Relaxed structures from a DFT study of CoCp(CO)2 adsorbed on bare Ir(111)

They can include metastable forms and reference structures, such as a clean host or a free molecule. Learned potentials proposed many of the starting structures, and made any amorphous part.

A slab (C7CoH5Ir64O2), relaxed in r2SCAN+rVV10 with the first 32 atoms held:
79
Lattice="10.8437 0 0 -5.4218 9.3909 0 0 0 28" pbc="T T F"
Ir 0 1.565 5
Ir 2.711 1.565 5
Ir 5.422 1.565 5
Ir 8.133 1.565 5
Ir -1.355 3.913 5
Ir 1.355 3.913 5
Ir 4.066 3.913 5
Ir 6.777 3.913 5
Ir -2.711 6.261 5
Ir 0 6.261 5
Ir 2.711 6.261 5
Ir 5.422 6.261 5
Ir -4.066 8.608 5
Ir -1.355 8.608 5
Ir 1.355 8.608 5
Ir 4.066 8.608 5
Ir 1.355 0.783 7.213
Ir 4.066 0.783 7.213
Ir 6.777 0.783 7.213
Ir 9.488 0.783 7.213
Ir 0 3.13 7.213
Ir 2.711 3.13 7.213
Ir 5.422 3.13 7.213
Ir 8.133 3.13 7.213
Ir -1.355 5.478 7.213
Ir 1.355 5.478 7.213
Ir 4.066 5.478 7.213
Ir 6.777 5.478 7.213
Ir -2.711 7.826 7.213
Ir 0 7.826 7.213
Ir 2.711 7.826 7.213
Ir 5.422 7.826 7.213
Ir 0.014 0.018 9.393
Ir 2.714 0.006 9.395
Ir 5.42 0 9.384
Ir 8.141 0.002 9.39
Ir 4.063 2.338 9.388
Ir 6.786 2.342 9.385
Ir -1.338 2.362 9.407
Ir 1.36 2.357 9.424
Ir -2.693 4.692 9.396
Ir 0.003 4.681 9.427
Ir 2.702 4.686 9.4
Ir 5.426 4.688 9.392
Ir -4.047 7.044 9.39
Ir -1.349 7.036 9.397
Ir 1.356 7.027 9.384
Ir 4.068 7.035 9.38
Ir -0.016 1.541 11.562
Ir 8.119 1.54 11.559
Ir 2.739 1.571 11.598
Ir 5.445 1.563 11.558
Ir 4.093 3.9 11.553
Ir 6.747 3.906 11.554
Ir -2.721 6.266 11.557
Ir 0.003 6.293 11.562
Ir 2.725 6.284 11.555
Ir 5.42 6.261 11.558
Ir -4.121 8.572 11.594
Ir -1.306 8.587 11.601
Ir 1.356 8.609 11.56
Ir 4.067 8.596 11.558
Ir -1.393 3.904 11.798
Ir 1.391 3.914 11.791
Co -2.754 9.325 13.423
C -1.562 3.929 13.616
C 1.535 3.969 13.61
O -1.67 3.955 14.763
O 1.629 4.001 14.758
H -2.122 7.08 14.962
H 6.194 8.01 14.995
C -2.417 8.116 15.04
H -0.457 9.196 15.007
C 1.723 0.64 15.1
C 3.096 1.028 15.102
H 0.876 1.31 15.081
H 3.466 2.042 15.085
C -3.754 8.608 15.057
C -1.534 9.237 15.066

A slab (C7CoH5Ir64O2), relaxed in r2SCAN+rVV10 with the first 32 atoms held:
79
Lattice="10.8437 0 0 -5.4218 9.3909 0 0 0 28" pbc="T T F"
Ir 0 1.565 5
Ir 2.711 1.565 5
Ir 5.422 1.565 5
Ir 8.133 1.565 5
Ir -1.355 3.913 5
Ir 1.355 3.913 5
Ir 4.066 3.913 5
Ir 6.777 3.913 5
Ir -2.711 6.261 5
Ir 0 6.261 5
Ir 2.711 6.261 5
Ir 5.422 6.261 5
Ir -4.066 8.608 5
Ir -1.355 8.608 5
Ir 1.355 8.608 5
Ir 4.066 8.608 5
Ir 1.355 0.783 7.213
Ir 4.066 0.783 7.213
Ir 6.777 0.783 7.213
Ir 9.488 0.783 7.213
Ir 0 3.13 7.213
Ir 2.711 3.13 7.213
Ir 5.422 3.13 7.213
Ir 8.133 3.13 7.213
Ir -1.355 5.478 7.213
Ir 1.355 5.478 7.213
Ir 4.066 5.478 7.213
Ir 6.777 5.478 7.213
Ir -2.711 7.826 7.213
Ir 0 7.826 7.213
Ir 2.711 7.826 7.213
Ir 5.422 7.826 7.213
Ir 0.007 -0.001 9.383
Ir 1.361 2.344 9.389
Ir 4.076 2.342 9.387
Ir -1.346 2.367 9.415
Ir 6.788 2.351 9.399
Ir -2.697 4.694 9.39
Ir -0.004 4.689 9.4
Ir 2.712 4.691 9.385
Ir 5.44 4.683 9.396
Ir -4.052 7.035 9.386
Ir -1.348 7.028 9.39
Ir 1.352 7.036 9.381
Ir 4.076 7.033 9.385
Ir -2.688 9.376 9.413
Ir -0.006 9.375 9.409
Ir 2.715 9.387 9.383
Ir 5.399 6.266 11.545
Ir -4.084 8.604 11.548
Ir 0.021 1.518 11.556
Ir 8.129 1.526 11.56
Ir 2.72 1.573 11.562
Ir 5.427 1.575 11.558
Ir 1.408 3.9 11.555
Ir 4.075 3.905 11.556
Ir 6.793 3.898 11.6
Ir -2.762 6.256 11.59
Ir 2.699 6.257 11.563
Ir -1.331 8.641 11.62
Ir 1.382 8.603 11.556
Ir 4.067 8.594 11.558
Ir 0.029 6.241 11.654
Ir -1.32 3.835 11.785
C -1.394 6.63 13.161
C -0.843 3.826 13.635
O -1.342 7.797 13.645
Co -2.411 5.107 13.78
H 5.863 3.659 14.198
H 5.897 6.359 14.279
O -0.142 3.442 14.491
C 6.634 4.276 14.637
C 6.637 5.699 14.712
C 7.804 3.817 15.3
H 8.118 2.788 15.377
C -3.058 6.109 15.447
H -2.766 7.13 15.634
C -2.335 4.946 15.821
H -1.401 4.915 16.358

A slab (C7CoH5Ir64O2), relaxed in r2SCAN+rVV10 with the first 32 atoms held:
79
Lattice="10.8437 0 0 -5.4218 9.3909 0 0 0 28" pbc="T T F"
Ir 0 1.565 5
Ir 2.711 1.565 5
Ir 5.422 1.565 5
Ir 8.133 1.565 5
Ir -1.355 3.913 5
Ir 1.355 3.913 5
Ir 4.066 3.913 5
Ir 6.777 3.913 5
Ir -2.711 6.261 5
Ir 0 6.261 5
Ir 2.711 6.261 5
Ir 5.422 6.261 5
Ir -4.066 8.608 5
Ir -1.355 8.608 5
Ir 1.355 8.608 5
Ir 4.066 8.608 5
Ir 1.355 0.783 7.213
Ir 4.066 0.783 7.213
Ir 6.777 0.783 7.213
Ir 9.488 0.783 7.213
Ir 0 3.13 7.213
Ir 2.711 3.13 7.213
Ir 5.422 3.13 7.213
Ir 8.133 3.13 7.213
Ir -1.355 5.478 7.213
Ir 1.355 5.478 7.213
Ir 4.066 5.478 7.213
Ir 6.777 5.478 7.213
Ir -2.711 7.826 7.213
Ir 0 7.826 7.213
Ir 2.711 7.826 7.213
Ir 5.422 7.826 7.213
Ir 2.728 0.001 9.424
Ir -1.347 2.341 9.385
Ir 1.373 2.337 9.398
Ir 4.061 2.332 9.44
Ir 6.765 2.342 9.403
Ir -2.699 4.704 9.363
Ir 0.011 4.695 9.394
Ir 2.713 4.688 9.373
Ir 5.421 4.678 9.399
Ir -4.055 7.046 9.39
Ir 1.355 7.047 9.387
Ir 4.075 7.036 9.387
Ir -1.347 7.054 9.403
Ir -5.402 9.388 9.388
Ir -0.014 9.385 9.401
Ir 2.705 9.387 9.388
Ir 1.363 3.94 11.549
Ir -2.724 6.235 11.549
Ir -0.039 1.562 11.554
Ir 5.459 1.595 11.622
Ir 8.157 1.55 11.563
Ir -1.361 3.913 11.55
Ir 4.072 3.923 11.632
Ir 6.816 3.91 11.593
Ir 0.02 6.229 11.556
Ir 2.723 6.255 11.558
Ir 5.417 6.273 11.562
Ir -4.096 8.58 11.56
Ir 1.386 8.609 11.557
Ir 4.064 8.6 11.559
Ir 2.672 1.577 11.793
Ir -1.33 8.575 11.774
Co 5.507 3.316 13.504
C 2.362 1.585 13.592
C -1.248 8.449 13.596
O 2.137 1.577 14.723
O -1.198 8.371 14.745
H 7.701 4.477 14.768
H 5.309 5.705 14.92
C 6.755 3.997 14.968
H 7.297 1.83 15.055
C 6.541 2.598 15.122
C 5.487 4.647 15.051
C 5.141 2.383 15.294
C 4.491 3.649 15.254
H 3.428 3.819 15.319
H 4.66 1.424 15.406

A slab (C7CoH5Ir64O2), relaxed in rev-vdW-DF2 with the first 32 atoms held:
79
Lattice="10.9141 0 0 -5.4571 9.4519 0 0 0 28.182" pbc="T T F"
Ir 0 1.575 5.033
Ir 2.729 1.575 5.033
Ir 5.457 1.575 5.033
Ir 8.186 1.575 5.033
Ir -1.364 3.938 5.033
Ir 1.364 3.938 5.033
Ir 4.092 3.938 5.033
Ir 6.821 3.938 5.033
Ir -2.729 6.302 5.033
Ir 0 6.302 5.033
Ir 2.729 6.302 5.033
Ir 5.457 6.302 5.033
Ir -4.092 8.664 5.033
Ir -1.364 8.664 5.033
Ir 1.364 8.664 5.033
Ir 4.092 8.664 5.033
Ir 1.364 0.788 7.26
Ir 4.092 0.788 7.26
Ir 6.821 0.788 7.26
Ir 9.55 0.788 7.26
Ir 0 3.15 7.26
Ir 2.729 3.15 7.26
Ir 5.457 3.15 7.26
Ir 8.186 3.15 7.26
Ir -1.364 5.514 7.26
Ir 1.364 5.514 7.26
Ir 4.092 5.514 7.26
Ir 6.821 5.514 7.26
Ir -2.729 7.877 7.26
Ir 0 7.877 7.26
Ir 2.729 7.877 7.26
Ir 5.457 7.877 7.26
Ir 0.006 0 9.443
Ir 1.369 2.36 9.449
Ir 4.102 2.358 9.448
Ir 2.73 4.722 9.446
Ir -4.078 7.082 9.447
Ir 1.36 7.082 9.443
Ir 4.101 7.08 9.445
Ir 2.733 9.449 9.444
Ir -1.356 2.382 9.476
Ir 6.831 2.367 9.46
Ir -2.715 4.724 9.451
Ir -0.005 4.719 9.464
Ir 5.475 4.714 9.457
Ir -1.359 7.075 9.451
Ir -2.707 9.439 9.472
Ir -0.006 9.437 9.469
Ir 0.022 1.53 11.63
Ir 8.18 1.537 11.636
Ir 2.736 1.583 11.638
Ir 5.462 1.586 11.633
Ir 1.417 3.925 11.63
Ir 4.101 3.932 11.631
Ir 2.715 6.299 11.638
Ir 5.431 6.308 11.621
Ir -4.112 8.662 11.624
Ir 1.389 8.659 11.632
Ir 4.092 8.651 11.633
Ir 6.837 3.925 11.676
Ir -2.783 6.299 11.665
Ir 0.028 6.279 11.726
Ir -1.341 8.701 11.688
Ir -1.328 3.86 11.85
C -1.425 6.663 13.238
C -0.869 3.863 13.729
O -1.356 7.822 13.747
Co -2.44 5.112 13.86
H 5.886 3.657 14.299
H 5.914 6.37 14.369
O -0.153 3.466 14.579
C 6.664 4.282 14.733
C 6.663 5.709 14.804
C 7.842 3.826 15.396
H 8.158 2.789 15.482
C -3.096 6.127 15.535
H -2.806 7.157 15.724
C -2.367 4.963 15.914
H -1.427 4.937 16.458

A slab (C7CoH5Ir64O2), relaxed in vdW-DF2 with the first 32 atoms held:
79
Lattice="11.2731 0 0 -5.6365 9.7628 0 0 0 29.1088" pbc="T T F"
Ir 0 1.627 5.198
Ir 2.818 1.627 5.198
Ir 5.637 1.627 5.198
Ir 8.455 1.627 5.198
Ir -1.409 4.068 5.198
Ir 1.409 4.068 5.198
Ir 4.227 4.068 5.198
Ir 7.045 4.068 5.198
Ir -2.818 6.509 5.198
Ir 0 6.509 5.198
Ir 2.818 6.509 5.198
Ir 5.637 6.509 5.198
Ir -4.227 8.949 5.198
Ir -1.409 8.949 5.198
Ir 1.409 8.949 5.198
Ir 4.227 8.949 5.198
Ir 1.409 0.814 7.499
Ir 4.227 0.814 7.499
Ir 7.045 0.814 7.499
Ir 9.864 0.814 7.499
Ir 0 3.254 7.499
Ir 2.818 3.254 7.499
Ir 5.637 3.254 7.499
Ir 8.455 3.254 7.499
Ir -1.409 5.695 7.499
Ir 1.409 5.695 7.499
Ir 4.227 5.695 7.499
Ir 7.045 5.695 7.499
Ir -2.818 8.136 7.499
Ir 0 8.136 7.499
Ir 2.818 8.136 7.499
Ir 5.637 8.136 7.499
Ir 5.635 0 9.744
Ir 1.403 2.446 9.747
Ir 8.464 0.01 9.752
Ir 4.24 2.449 9.755
Ir -1.409 2.463 9.771
Ir 7.058 2.467 9.764
Ir -2.812 4.892 9.827
Ir -0.03 4.872 9.782
Ir 2.824 4.88 9.757
Ir 5.66 4.882 9.767
Ir -4.213 7.295 9.784
Ir -1.422 7.299 9.768
Ir 1.404 7.307 9.751
Ir 4.248 7.304 9.762
Ir -2.816 9.75 9.75
Ir -5.632 9.762 9.754
Ir 0.026 1.596 12.007
Ir 2.825 1.628 12.012
Ir 5.643 1.593 12.006
Ir 8.434 1.611 12.011
Ir 4.158 4.026 12.044
Ir 1.434 4.059 12.011
Ir 0.046 6.532 12.008
Ir 2.794 6.532 12.007
Ir -4.254 8.973 12.007
Ir -1.384 8.99 12.001
Ir 1.416 8.954 12.013
Ir 4.222 8.952 12.015
Ir 7.034 4.038 12.084
Ir 5.615 6.558 12.088
Ir -1.383 4.026 12.314
Ir -2.787 6.577 12.31
Co 5.469 4.833 13.941
C -2.66 6.836 14.145
C -1.311 3.899 14.167
O -1.281 3.817 15.327
O -2.555 7.015 15.29
H 3.369 3.514 15.4
H 3.513 6.205 15.545
H 5.873 2.531 15.63
C 4.265 4.093 15.555
C 4.342 5.521 15.634
C 5.593 3.572 15.679
C 6.491 4.678 15.837
C 5.718 5.881 15.807
H 7.56 4.612 15.947
H 6.103 6.884 15.883

A slab (C7CoH5Ir64O2), relaxed in rev-vdW-DF2 with the first 32 atoms held:
79
Lattice="10.9141 0 0 -5.4571 9.4519 0 0 0 28.182" pbc="T T F"
Ir 0 1.575 5.033
Ir 2.729 1.575 5.033
Ir 5.457 1.575 5.033
Ir 8.186 1.575 5.033
Ir -1.364 3.938 5.033
Ir 1.364 3.938 5.033
Ir 4.092 3.938 5.033
Ir 6.821 3.938 5.033
Ir -2.729 6.302 5.033
Ir 0 6.302 5.033
Ir 2.729 6.302 5.033
Ir 5.457 6.302 5.033
Ir -4.092 8.664 5.033
Ir -1.364 8.664 5.033
Ir 1.364 8.664 5.033
Ir 4.092 8.664 5.033
Ir 1.364 0.788 7.26
Ir 4.092 0.788 7.26
Ir 6.821 0.788 7.26
Ir 9.55 0.788 7.26
Ir 0 3.15 7.26
Ir 2.729 3.15 7.26
Ir 5.457 3.15 7.26
Ir 8.186 3.15 7.26
Ir -1.364 5.514 7.26
Ir 1.364 5.514 7.26
Ir 4.092 5.514 7.26
Ir 6.821 5.514 7.26
Ir -2.729 7.877 7.26
Ir 0 7.877 7.26
Ir 2.729 7.877 7.26
Ir 5.457 7.877 7.26
Ir 5.454 0.001 9.447
Ir 6.829 2.358 9.445
Ir 1.365 7.074 9.445
Ir 4.093 7.081 9.441
Ir 0.013 0.017 9.454
Ir 2.73 0.006 9.454
Ir 8.193 0.003 9.45
Ir -1.349 2.378 9.468
Ir 1.369 2.373 9.486
Ir 4.087 2.353 9.452
Ir -2.712 4.723 9.457
Ir 0.002 4.71 9.49
Ir 2.719 4.717 9.461
Ir 5.46 4.719 9.452
Ir -4.076 7.091 9.454
Ir -1.358 7.084 9.459
Ir -0.018 1.55 11.637
Ir 5.48 1.574 11.634
Ir 8.171 1.551 11.634
Ir 4.12 3.925 11.629
Ir 6.79 3.932 11.629
Ir -2.74 6.308 11.632
Ir 0.004 6.334 11.637
Ir 2.742 6.325 11.631
Ir 5.454 6.3 11.634
Ir 1.366 8.665 11.635
Ir 4.093 8.652 11.634
Ir 2.756 1.579 11.677
Ir -4.152 8.627 11.67
Ir -1.31 8.64 11.675
Ir -1.402 3.929 11.863
Ir 1.399 3.939 11.856
Co -2.762 9.363 13.5
C -1.579 3.962 13.692
C 1.556 4 13.687
O -1.691 3.997 14.847
O 1.66 4.033 14.843
H -2.184 7.073 15.046
C -2.451 8.125 15.125
H 6.216 8.078 15.094
H -0.451 9.153 15.102
C 1.773 0.629 15.207
C 3.161 0.98 15.207
H 0.939 1.326 15.205
H 3.562 1.99 15.204
C -3.779 8.655 15.151
C -1.535 9.225 15.157

A slab (C7CoH5Ir64O2), relaxed in vdW-DF2 with the first 32 atoms held:
79
Lattice="11.2731 0 0 -5.6365 9.7628 0 0 0 29.1088" pbc="T T F"
Ir 0 1.627 5.198
Ir 2.818 1.627 5.198
Ir 5.637 1.627 5.198
Ir 8.455 1.627 5.198
Ir -1.409 4.068 5.198
Ir 1.409 4.068 5.198
Ir 4.227 4.068 5.198
Ir 7.045 4.068 5.198
Ir -2.818 6.509 5.198
Ir 0 6.509 5.198
Ir 2.818 6.509 5.198
Ir 5.637 6.509 5.198
Ir -4.227 8.949 5.198
Ir -1.409 8.949 5.198
Ir 1.409 8.949 5.198
Ir 4.227 8.949 5.198
Ir 1.409 0.814 7.499
Ir 4.227 0.814 7.499
Ir 7.045 0.814 7.499
Ir 9.864 0.814 7.499
Ir 0 3.254 7.499
Ir 2.818 3.254 7.499
Ir 5.637 3.254 7.499
Ir 8.455 3.254 7.499
Ir -1.409 5.695 7.499
Ir 1.409 5.695 7.499
Ir 4.227 5.695 7.499
Ir 7.045 5.695 7.499
Ir -2.818 8.136 7.499
Ir 0 8.136 7.499
Ir 2.818 8.136 7.499
Ir 5.637 8.136 7.499
Ir 7.053 2.437 9.746
Ir 1.407 7.302 9.749
Ir 4.224 7.312 9.745
Ir 0.015 0.023 9.76
Ir 2.817 0.01 9.758
Ir 5.629 -0.001 9.751
Ir 8.462 0.006 9.755
Ir 4.214 2.429 9.758
Ir -1.39 2.465 9.778
Ir 1.41 2.459 9.803
Ir -2.798 4.879 9.764
Ir -0.001 4.864 9.805
Ir 2.8 4.87 9.773
Ir 5.637 4.876 9.757
Ir -4.209 7.329 9.761
Ir -1.404 7.316 9.766
Ir -0.028 1.604 12.015
Ir 5.663 1.627 12.009
Ir 8.436 1.599 12.011
Ir 4.258 4.051 12.006
Ir 7.007 4.061 12.005
Ir -2.835 6.513 12.007
Ir 0.004 6.542 12.017
Ir 2.832 6.537 12.009
Ir 5.63 6.51 12.013
Ir 4.229 8.937 12.014
Ir 1.409 8.951 12.015
Ir 2.848 1.63 12.064
Ir -4.297 8.909 12.068
Ir -1.343 8.917 12.069
Ir -1.464 4.057 12.32
Ir 1.456 4.068 12.316
Co -2.835 9.673 13.926
C -1.625 4.1 14.171
C 1.583 4.099 14.169
O -1.727 4.142 15.329
O 1.672 4.099 15.329
H -2.097 7.456 15.612
H -4.67 8.27 15.641
C 1.82 0.579 15.716
C 3.18 1.032 15.718
H 0.945 1.208 15.715
H 3.502 2.061 15.721
C -2.438 8.478 15.662
C -3.804 8.91 15.679
C -1.606 9.645 15.687
H -0.528 9.654 15.652
